Relaxed structures from a DFT study of interstitial H at the I1 stacking fault on (0001) in InN (P63mc)

They can include metastable forms and reference structures, such as a clean host or a free molecule. Learned potentials proposed many of the starting structures, and made any amorphous part.

A guest at one site (HIn108N108, charge +1), relaxed in r2SCAN:
217
Lattice="10.6427 -6.1446 0 0 12.2892 0 -1.7738 1.0241 25.7689" pbc="T T T"
In 5.325 -3.071 -0.001
In 8.874 -3.07 0.003
In 0.004 0.002 0.003
In 3.553 0.003 0.003
In 7.101 0.002 0
In 1.777 3.075 0
In 5.326 3.076 0
In 8.875 3.076 0
In 0.004 6.15 0.001
In 3.552 6.147 0.003
In 7.102 6.146 0.001
In 1.777 9.22 0.003
N 5.322 -3.072 2.165
N 8.871 -3.072 2.168
N 0.001 0 2.168
N 3.549 0.001 2.168
N 7.096 0 2.166
N 1.774 3.073 2.166
N 5.322 3.073 2.166
N 8.871 3.073 2.165
N 0.001 6.146 2.166
N 3.549 6.145 2.168
N 7.097 6.144 2.167
N 1.775 9.218 2.168
In 7.096 -4.096 2.857
In 1.775 -1.023 2.86
In 5.323 -1.024 2.858
In 8.87 -1.023 2.858
In 0.001 2.049 2.859
In 3.548 2.049 2.858
In 7.096 2.049 2.856
In 1.775 5.121 2.858
In 5.323 5.121 2.857
In 8.87 5.121 2.86
In 0.001 8.194 2.859
In 3.549 8.193 2.858
N 5.32 -1.026 5.026
N 8.867 -1.025 5.026
N -0.002 2.047 5.028
N 3.545 2.047 5.027
N 7.092 2.047 5.024
N 1.771 5.119 5.027
N 5.319 5.119 5.025
N 8.866 5.119 5.028
N -0.002 8.191 5.026
N 3.546 8.191 5.026
N 7.093 8.192 5.025
N 1.772 11.264 5.029
In 8.866 -3.073 5.713
In 3.546 -0.001 5.714
In 7.093 -0.001 5.713
In 1.772 3.071 5.714
In 5.32 3.071 5.713
In 8.866 3.069 5.712
In -0.003 6.143 5.713
In 3.546 6.143 5.713
In 7.091 6.144 5.712
In 1.772 9.214 5.714
In 5.319 9.215 5.713
In -0.003 12.287 5.714
N 8.862 -3.074 7.885
N 3.543 -0.004 7.886
N 7.09 -0.003 7.884
N 1.769 3.07 7.886
N 5.316 3.069 7.884
N 8.862 3.065 7.883
N -0.007 6.142 7.884
N 3.543 6.142 7.884
N 7.085 6.142 7.883
N 1.769 9.212 7.885
N 5.316 9.212 7.884
N -0.007 12.285 7.887
In 5.319 -1.03 8.565
In 8.863 -1.026 8.57
In -0.007 2.046 8.564
In 3.543 2.045 8.567
In 7.088 2.044 8.571
In 1.768 5.121 8.566
In 5.314 5.116 8.571
In 8.857 5.113 8.559
In -0.006 8.19 8.569
In 3.543 8.189 8.57
In 7.09 8.189 8.569
In 1.769 11.26 8.564
N 5.319 -1.034 10.739
N 8.861 -1.027 10.743
N -0.009 2.043 10.74
N 3.539 2.043 10.742
N 7.082 2.041 10.745
N 1.765 5.123 10.739
N 5.309 5.112 10.745
N 8.847 5.108 10.731
N -0.009 8.19 10.743
N 3.541 8.187 10.743
N 7.089 8.186 10.743
N 1.765 11.259 10.74
In 8.86 -3.075 11.426
In 3.548 -0.011 11.41
In 7.087 -0.006 11.431
In 1.765 3.077 11.41
In 5.311 3.066 11.435
In 8.856 3.064 11.427
In -0.009 6.143 11.429
In 3.539 6.14 11.431
In 7.081 6.137 11.427
In 1.767 9.21 11.426
In 5.316 9.209 11.429
In -0.025 12.274 11.391
N 8.858 -3.074 13.609
N 3.533 -0.011 13.601
N 7.08 -0.005 13.614
N 1.757 3.065 13.601
N 5.305 3.062 13.62
N 8.853 3.064 13.609
N -0.01 6.141 13.611
N 3.536 6.134 13.614
N 7.08 6.135 13.609
N 1.768 9.208 13.609
N 5.314 9.21 13.611
N -0.051 12.259 13.584
In 1.717 0.991 14.146
In 7.084 -2.052 14.305
In 5.308 1.014 14.305
In 8.857 1.018 14.299
In -0.013 4.095 14.298
In 3.532 4.09 14.306
In 7.081 4.088 14.304
In 1.765 7.16 14.305
In 5.31 7.161 14.299
In 8.842 7.171 14.288
In -0.011 10.217 14.288
In 3.54 10.23 14.298
H 2.778 1.604 16.077
N 1.935 1.117 16.422
N 8.902 -5.106 16.465
N 7.089 -2.041 16.478
N 5.3 1.016 16.486
N 8.865 1.045 16.472
N -0.033 4.125 16.472
N 3.53 4.082 16.486
N 7.093 4.095 16.478
N 1.777 7.16 16.478
N 5.338 7.155 16.472
N 3.556 10.198 16.472
N 0.029 10.262 16.465
In 8.856 -3.057 17.181
In 7.103 0.01 17.172
In 5.32 3.071 17.186
In 8.872 3.085 17.17
In 3.56 6.146 17.172
In 7.108 6.14 17.17
In -0.013 6.174 17.177
In 1.781 9.198 17.181
In 5.34 9.19 17.177
In -0.034 12.269 17.176
In 3.643 -0.122 17.265
In 1.716 3.216 17.265
N 5.331 -3.071 19.343
N 8.876 -3.064 19.343
N 0.038 0.022 19.311
N 7.105 0.008 19.339
N 5.329 3.077 19.349
N 8.886 3.088 19.335
N 3.56 6.149 19.339
N 0.006 6.152 19.343
N 7.117 6.151 19.335
N 1.784 9.219 19.343
N 3.564 -0.011 19.39
N 1.773 3.092 19.391
In 8.884 -5.109 20.04
In 7.099 -2.04 20.045
In 8.878 1.038 20.042
In 7.108 4.104 20.041
In 1.783 7.168 20.045
In 5.338 7.169 20.042
In 0.017 10.249 20.04
In 1.796 1.037 20.061
In 5.345 1.035 20.063
In -0.015 4.117 20.074
In 3.568 4.111 20.063
In 3.558 10.218 20.074
N 8.883 -5.118 22.2
N 3.555 -2.05 22.227
N 7.102 -2.044 22.208
N 1.783 1.029 22.215
N 5.331 1.029 22.22
N 8.876 1.032 22.206
N 0.003 4.104 22.227
N 3.557 4.102 22.22
N 7.103 4.101 22.204
N 1.781 7.172 22.208
N 5.332 7.171 22.206
N 0.009 10.252 22.2
In 5.334 -3.073 22.914
In 8.872 -3.071 22.913
In 0.009 0.005 22.915
In 3.558 0.003 22.914
In 7.107 0.004 22.912
In 1.781 3.08 22.914
In 5.333 3.079 22.914
In 8.877 3.08 22.905
In 7.106 6.148 22.905
In 0.006 6.155 22.914
In 3.557 6.153 22.912
In 1.776 9.219 22.913
N 5.327 -3.071 25.077
N 8.872 -3.072 25.075
N 0.005 0.003 25.076
N 3.552 0.003 25.076
N 7.102 0.002 25.075
N 1.778 3.075 25.076
N 5.328 3.076 25.076
N 8.875 3.076 25.069
N 0.004 6.149 25.076
N 3.553 6.149 25.075
N 7.102 6.148 25.069
N 1.776 9.219 25.075
